Relaxed structures: Tl3Hf on amorphous ZrO2

The learned potential PET-MAD made the oxide and the electrode by melting and quenching. DFT then relaxed the atoms toward forces of 0.1 eV/Å.

A periodic stack of oxide and electrode (Hf11O84Tl34Zr42), relaxed in r2SCAN:
171
Lattice="10.5 0 0 0 10.5 0 0 0 27.3686" pbc="T T T"
Zr 6.495 8.077 0.088
Zr 3.885 10.123 0.421
Zr 7.794 1.45 0.486
O 10.499 5.017 0.555
Zr 3.432 3.023 0.651
O 7.187 10.014 0.829
O 5.688 6.185 0.877
Zr 9.535 6.578 1.144
O 6.877 3.287 1.198
O 1.563 2.319 1.294
O 1.995 9.791 1.3
O 9.454 2.445 1.434
O 4.782 8.524 1.353
O 2.249 7.027 1.746
O 4.442 1.165 1.774
O 7.808 7.78 1.826
O 10.041 10.346 1.794
O 3.752 4.451 2.059
Zr 4.133 6.744 2.218
O 8.516 5.243 2.493
Zr 8.244 9.567 2.599
O 7.538 1.215 2.661
Zr 0.551 1.538 2.811
Zr 1.469 8.509 2.893
Zr 7.967 3.297 2.98
O 10.136 7.433 3.023
Zr 5.563 0.892 3.575
O 3.318 8.246 3.707
O 6.486 9.595 3.759
O 2.236 2.511 3.935
O 9.781 2.704 3.932
O 5.925 2.985 3.905
O 4.928 5.913 4.035
O 1.167 10.384 3.995
Zr 3.735 4.031 4.074
Zr 8.786 6.247 4.271
O 9.02 9.699 4.569
O 2.366 5.222 4.749
O 3.963 0.338 4.766
O 7.96 4.31 4.84
O 7.431 7.316 5.285
O 10.188 5.544 5.432
O 6.597 1.003 5.537
O 1.188 8.107 5.473
Zr 3.382 8.957 5.614
Zr 2.593 1.586 5.725
O 4.138 2.936 5.789
Zr 5.506 6.607 5.838
Zr 7.25 9.608 5.765
Zr 9.864 3.392 5.892
Zr 0.171 9.955 5.902
O 0.428 1.532 6.002
Zr 6.48 3.121 6.032
O 5.387 8.735 6.164
Zr 1.579 6.133 6.273
O 3.514 7.013 6.396
O 2.224 10.255 6.632
O 5.901 4.924 6.709
O 8.296 2.857 6.908
O 1.062 4.047 6.984
O 8.957 9.699 7.094
Tl 3.927 2.618 8.738
Tl 6.565 0.98 8.899
Tl 9.693 6.5 8.938
Hf 1.161 4.112 8.965
Hf 8.99 9.364 9.088
Tl 3.267 6.123 9.437
Tl 0.603 1.226 9.516
Tl 6.069 8.157 9.7
Tl 8.756 3.377 9.854
Tl 1.354 8.806 9.854
Tl 4.319 0.12 11.109
Tl 7.645 5.878 11.378
Tl 0.842 5.82 11.496
Tl 8.427 0.307 11.649
Tl 2.402 2.746 11.619
Tl 6.263 2.601 11.659
Hf 3.38 7.837 11.976
Tl 4.815 5.181 12.166
Hf 9.637 8.149 12.165
Hf 1.481 10.269 12.612
Tl 6.55 8.46 12.83
Tl 9.65 3.072 13.065
Hf 4.242 2.371 14.036
Tl 2.002 4.568 14.139
Hf 4.112 9.715 14.133
Hf 6.951 0.751 14.268
Tl 9.16 6.004 14.339
Hf 1.375 7.709 14.25
Hf 4.265 6.612 14.74
Tl 6.582 4.275 14.759
Tl 9.574 9.839 14.89
Tl 1.882 0.744 15.503
Tl 6.343 8.485 16.039
Tl 8.715 2.381 16.086
Tl 3.944 4.135 16.56
Tl 5.089 1.006 16.676
Tl 0.206 4.459 16.703
Tl 3.092 8.489 16.735
Tl 10.378 7.783 17.037
Tl 8.142 9.999 17.936
Tl 7.994 6.127 18.13
Tl 2.133 2.301 18.25
Hf 2.123 6.121 18.202
Tl 5.05 6.544 18.404
Tl 1.46 9.823 18.975
O 1.838 6.056 20.181
O 0.392 3.107 20.396
O 4.869 3.424 20.84
O 9.356 6.093 20.915
O 7.36 8.309 20.914
O 3.546 9.009 20.905
O 7.954 1.919 20.954
Zr 7.403 10.21 21.207
Zr 0.315 4.878 21.26
O 9.573 10.326 21.301
O 5.629 0.675 21.443
Zr 3.034 7.22 21.521
Zr 9.814 1.922 21.589
O 2.808 1.708 21.784
Zr 6.475 3.082 21.85
Zr 3.85 0.052 22.154
Zr 3.397 3.568 22.209
O 4.185 5.78 22.238
Zr 7.997 6.831 22.167
O 7.061 4.921 22.409
O 9.592 3.671 22.571
O 1.725 4.779 22.725
O 1.472 7.826 22.689
Zr 0.128 9.513 22.859
O 6.312 7.375 23.238
O 9.2 8.186 23.211
O 7.163 10.07 23.313
O 5.054 3.504 23.395
O 9.868 0.952 23.545
O 3.99 8.545 23.529
O 2.013 10.246 23.475
O 7.372 2.312 23.83
Zr 5.345 5.829 24.019
O 4.538 0.683 24.129
O 8.731 5.981 24.151
O 2.825 2.977 24.314
Zr 8.576 4.015 24.424
Zr 5.785 8.954 24.509
Zr 2.263 8.082 24.668
Zr 8.259 0.527 24.767
O 3.342 6.213 24.774
Zr 1.802 4.819 24.93
Zr 2.465 1.087 24.96
O 0.149 9.217 25.003
Zr 5.356 2.403 25.147
O 0.024 3.86 25.133
O 6.584 4.516 25.133
O 0.824 6.653 25.174
Zr 9.338 7.548 25.306
O 5.725 7.126 25.648
O 7.756 8.94 25.572
O 6.738 1.288 26.067
O 2.463 9.54 26.159
O 1.036 1.34 26.277
O 5.219 9.472 26.401
O 8.475 3.394 26.489
O 9.21 0.603 26.604
O 3.813 1.425 26.551
O 4.938 3.691 26.742
O 2.156 3.963 26.75
O 8.116 6.438 26.925
Zr 0.456 9.997 27.137
Zr 0.089 3.212 27.171
Zr 6.714 4.759 27.192
O 10.164 8.12 27.302

A periodic stack of oxide and electrode (Hf11O84Tl34Zr42), relaxed in r2SCAN:
171
Lattice="10.5 0 0 0 10.5 0 0 0 27.1005" pbc="T T T"
Zr 8.392 2.456 0.107
Zr 6.785 6.275 0.1
O 1.132 0.973 0.39
Zr 2.625 2.37 0.617
O 4.791 6.617 0.647
O 6.473 1.73 0.72
O 8.851 0.616 0.892
O 7.01 4.387 0.993
O 2.567 7.419 1.205
O 7.019 9.017 1.285
O 8.5 6.646 1.358
O 3.078 4.289 1.704
Zr 5.436 3.406 1.809
O 9.777 8.978 1.788
O 3.998 1.388 1.868
Zr 5.881 0.181 2.045
Zr 9.365 4.861 2.048
Zr 10.46 0.658 2.103
O 9.092 2.762 2.089
O 0.751 5.724 2.056
O 4.409 9.117 2.246
O 1.508 2.149 2.534
Zr 0.899 7.806 2.515
Zr 4.313 7.234 2.737
O 1.496 9.885 2.74
O 6.348 6.88 2.844
Zr 8.003 8.124 2.93
O 6.161 2.056 3.143
Zr 2.86 0.766 3.54
Zr 1.886 4.08 3.501
O 7.167 9.951 3.549
O 5.266 4.455 3.597
O 8.034 4.725 3.738
O 10.437 4.003 3.783
O 2.447 7.57 3.832
O 9.802 0.94 4
O 9.912 7.447 3.986
O 3.29 2.716 4.24
Zr 8.84 2.748 4.341
O 4.585 0.383 4.55
Zr 6.577 5.773 4.726
O 4.685 6.809 4.822
Zr 5.257 2.648 4.997
O 7.519 7.803 4.978
O 2.221 5.102 5.168
O 2.006 0.449 5.407
O 7.261 1.629 5.39
Zr 7.241 10.113 5.578
Zr 2.869 6.864 5.689
O 9.3 9.599 5.911
Zr 0.114 0.683 6.034
O 9.922 2.498 6.007
Zr 9.38 7.477 6.026
O 6.195 4.206 6.067
Zr 3.913 0.075 6.544
O 8.204 5.833 6.476
O 4.399 1.978 6.719
O 5.704 9.742 6.696
O 3.037 8.663 6.791
O 0.78 7.353 6.861
Tl 2.156 3.547 7.754
Hf 7.194 4.681 7.806
Tl 4.534 6.178 8.422
Hf 1.89 8.182 8.376
Tl 7.987 1.918 8.54
Tl 7.845 9.228 8.792
Tl 1.003 0.598 8.905
Tl 4.839 3.113 9.458
Tl 9.772 4.202 9.552
Tl 7.631 6.461 10.139
Tl 4.865 8.665 10.166
Tl 1.771 6.034 10.507
Tl 10.309 8.497 10.595
Hf 6.426 0.657 10.832
Hf 3.17 0.497 10.869
Hf 1.758 3.059 10.959
Hf 9.61 1.019 11.3
Tl 7.401 3.468 11.425
Hf 7.679 8.834 12.163
Hf 4.615 2.54 12.457
Tl 5.345 6.557 12.639
Tl 2.294 8.659 12.555
Tl 8.766 6.177 13.25
Tl 10.036 3.332 13.265
Hf 4.869 10.189 13.251
Tl 2.747 4.765 13.389
Hf 1.973 1.461 13.459
Hf 7.488 1.162 13.577
Tl 10.054 10.045 13.93
Tl 6.514 4.227 14.646
Tl 0.873 6.732 14.626
Tl 7.14 8.923 15.102
Tl 4.432 1.894 15.303
Tl 4.127 7.84 15.463
Tl 2.134 10.07 15.819
Tl 9.082 3.282 16.194
Tl 3.921 4.975 16.371
Tl 1.619 2.91 16.479
Tl 8.066 6.262 16.706
Tl 6.868 1.17 16.767
Tl 9.752 10.479 17.125
Tl 0.382 7.314 17.649
Tl 6.2 8.544 17.953
Tl 3.834 1.222 18.339
Tl 3.013 8.502 18.539
Zr 6.923 1.278 19.934
O 8.428 0.039 20.115
O 8.095 2.856 20.162
O 5.764 6.367 20.352
O 3.208 4.676 20.577
O 5.412 2.555 20.853
Zr 5.07 4.623 20.997
O 1.682 6.94 21.145
Zr 5.962 8.184 21.134
O 0.773 10.063 21.119
O 8.083 8.023 21.245
O 5.879 10.386 21.197
O 0.626 3.046 21.325
O 9.888 5.298 21.536
Zr 1.496 4.997 21.596
Zr 9.334 9.748 21.681
Zr 9.052 3.325 21.793
O 3.162 0.13 21.971
Zr 2.102 8.67 22.044
O 4.163 8.021 22.117
Zr 1.406 1.335 22.274
O 7.452 4.886 22.292
Zr 4.784 1.244 22.43
O 9.685 1.251 22.524
Zr 8.71 6.579 22.535
O 3.117 2.589 22.563
O 7.208 2.236 22.836
O 10.282 8.059 22.75
O 4.865 5.012 22.979
O 6.428 7.529 23.19
O 8.098 9.851 23.395
O 1.53 4.714 23.627
O 1.252 9.973 23.708
O 2.374 7.499 23.808
Zr 4.309 6.809 23.853
O 9.059 3.657 23.983
Zr 6.654 4.018 23.994
O 5.367 0.204 24.182
Zr 8.391 1.272 24.199
O 1.252 2.126 24.192
O 4.954 2.759 24.261
O 9.608 6.312 24.435
Zr 2.969 3.38 24.486
Zr 6.571 9.059 24.587
Zr 0.599 7.869 24.729
Zr 10.439 4.578 25.195
O 3.584 5.412 25.338
O 6.614 5.398 25.433
O 4.828 8.067 25.353
Zr 1.146 0.491 25.484
O 7.17 2.581 25.49
O 9.705 1.651 25.726
O 7.449 0.044 25.798
O 3.098 1.497 25.797
O 10.167 9.324 25.798
Zr 5.364 1.486 25.965
O 7.534 7.882 26.013
O 1.022 6.338 26.112
O 2.235 9.19 26.096
O 1.735 3.802 26.372
O 4.489 3.152 27.006
O 9.489 4.262 27.015
Zr 3.827 8.708 27.043
Zr 2.639 5.593 27.097
Zr 8.589 9.31 27.071
O 4.973 10.3 27.091

A periodic stack of oxide and electrode (Hf11O84Tl34Zr42), relaxed in r2SCAN:
171
Lattice="10.5 0 0 0 10.5 0 0 0 27.5678" pbc="T T T"
O 5.154 2.703 0.006
Zr 9.409 9.249 0.279
Zr 7.498 5.866 0.434
Zr 4.229 7.564 0.45
O 3.206 0.72 0.54
O 5.483 9.192 0.496
Zr 10.48 4.26 0.689
O 9.085 2.538 0.77
O 1.702 2.921 0.871
O 2.604 8.617 1.029
O 0.555 0.193 1.134
Zr 7.003 2.514 1.129
O 7.951 7.927 1.145
O 5.706 6.466 1.342
O 1.392 5.423 1.37
O 10.443 8.042 1.516
O 5.947 0.915 1.73
O 8.504 10.35 1.799
O 3.859 4.029 1.898
O 6.833 4.4 1.885
O 9.046 5.497 1.903
Zr 6.618 9.526 2.228
Zr 1.645 7.182 2.283
Zr 2.659 10.341 2.345
Zr 9.876 1.358 2.57
O 3.72 7.038 2.637
O 10.433 3.41 2.8
Zr 2.229 3.2 3.04
Zr 4.959 5.345 2.972
Zr 9.015 7.398 2.973
O 7.96 2.251 3.18
O 4.514 9.636 3.197
O 1.346 1.171 3.305
O 3.712 1.704 3.342
Zr 8.307 4.295 3.506
O 7.004 8.006 3.565
O 1.984 8.858 3.702
O 0.377 6.735 3.763
O 2.859 4.898 3.992
O 6.259 4.285 4.203
O 6.898 0.013 4.255
O 9.336 8.749 4.429
O 8.523 6.019 4.54
O 9.765 1.046 4.643
Zr 3.925 8.004 4.631
Zr 4.802 0.691 4.71
O 4.925 6.301 4.851
O 1.632 3.039 5.205
Zr 7.887 1.567 5.304
Zr 1.238 1.002 5.496
O 8.513 3.597 5.541
Zr 0.404 7.799 5.521
Zr 7.378 8.705 5.467
O 3.091 0.258 5.614
O 5.892 2.137 5.682
O 5.354 9.019 5.711
O 2.418 7.169 5.756
Zr 2.186 4.962 5.889
Zr 5.713 4.4 6.136
O 0.271 5.84 6.308
O 0.585 9.684 6.486
Zr 8.799 5.324 6.634
O 7.997 10.411 6.591
O 3.861 4.415 6.758
O 6.92 5.864 6.788
O 9.037 7.93 6.839
Hf 9.515 9.773 7.722
Tl 0.929 2.026 8.365
Tl 3.292 8.123 8.599
Tl 7.016 3.031 8.849
Tl 2.02 5.396 9.343
Tl 9.566 4.569 9.485
Tl 7.159 9.337 9.899
Tl 4.171 3.148 10.033
Tl 10.411 8.024 10.059
Tl 9.171 1.184 10.191
Tl 3.059 0.196 10.464
Tl 5.325 6.452 10.628
Hf 1.26 2.864 11.145
Hf 6.264 1.689 11.596
Tl 8.044 6.662 11.693
Tl 2.636 7.933 11.889
Hf 0.369 5.681 12.076
Hf 8.811 3.462 12.245
Hf 3.32 5.067 12.454
Tl 5.603 9.373 12.553
Hf 8.584 0.516 13.115
Tl 3.696 2.073 13.206
Tl 6.188 4.393 13.184
Tl 0.957 0.662 13.294
Tl 10.083 8.428 13.356
Hf 1.059 3.641 14.013
Hf 4.976 6.941 14.236
Hf 1.84 6.491 14.641
Hf 9.312 5.687 14.664
Tl 6.099 1.139 14.876
Tl 7.439 8.356 15.149
Tl 3.096 9.419 15.07
Tl 9.054 2.574 15.22
Tl 3.74 4.381 15.716
Tl 2.2 1.6 16.229
Tl 6.794 5.157 16.316
Tl 0.267 8.133 16.659
Tl 8.829 0.074 17.004
Tl 0.543 4.713 17.199
Tl 3.655 7.186 17.248
Tl 5.558 9.846 17.606
Tl 5.225 2.489 17.696
Tl 8.588 2.998 18.375
Tl 7.829 7.591 18.362
Tl 2.231 9.92 18.761
O 4.923 9.694 20.807
O 3.642 2.718 20.894
O 2.547 7.949 20.897
O 1.304 4.849 20.984
O 0.485 10.057 21.033
O 8.466 5.644 21.109
O 4.639 5.909 21.349
O 6.482 7.804 21.392
Zr 3.997 0.855 21.472
Zr 3.174 4.511 21.493
O 8.262 0.481 21.763
Zr 4.291 7.868 21.81
O 9.234 2.921 21.85
Zr 10.08 4.889 21.944
Zr 6.716 9.724 22.039
Zr 6.893 5.997 22.235
Zr 1.134 8.471 22.195
Zr 10.301 0.954 22.264
O 5.791 1.156 22.388
O 6.432 4.085 22.674
O 2.869 10.345 22.722
Zr 7.507 2.343 22.772
O 0.042 6.878 22.839
O 1.206 2.223 23.03
O 5.169 9.043 23.373
O 2.946 4.57 23.457
O 0.246 9.812 23.52
O 2.798 7.777 23.552
O 7.677 8.951 23.717
O 10.198 4.405 23.935
O 8.052 5.976 24.04
O 5.449 6.496 23.954
O 8.955 1.233 24.136
Zr 1.454 3.51 24.511
Zr 3.392 9.588 24.568
O 7.318 2.953 24.692
Zr 9.223 9.722 24.825
Zr 3.488 6.133 24.999
Zr 10.06 6.255 25.027
Zr 6.524 4.816 25.054
Zr 6.26 8.364 25.193
O 1.505 5.6 25.33
O 5.109 10.289 25.515
O 4.622 4.496 25.554
O 2.07 10.448 25.709
O 4.142 7.968 25.85
O 10.143 8.158 25.805
O 2.645 2.659 25.985
Zr 8.65 2.238 26.069
O 0.135 2.963 26.267
O 6.593 6.611 26.321
O 7.795 9.164 26.288
O 9.826 0.401 26.474
O 7.418 4.079 26.897
O 9.521 5.587 26.882
Zr 1.347 1.227 27.04
O 7.167 1.276 26.991
O 3.433 5.898 27.166
Zr 5.105 0.649 27.329
Zr 3.543 3.836 27.435
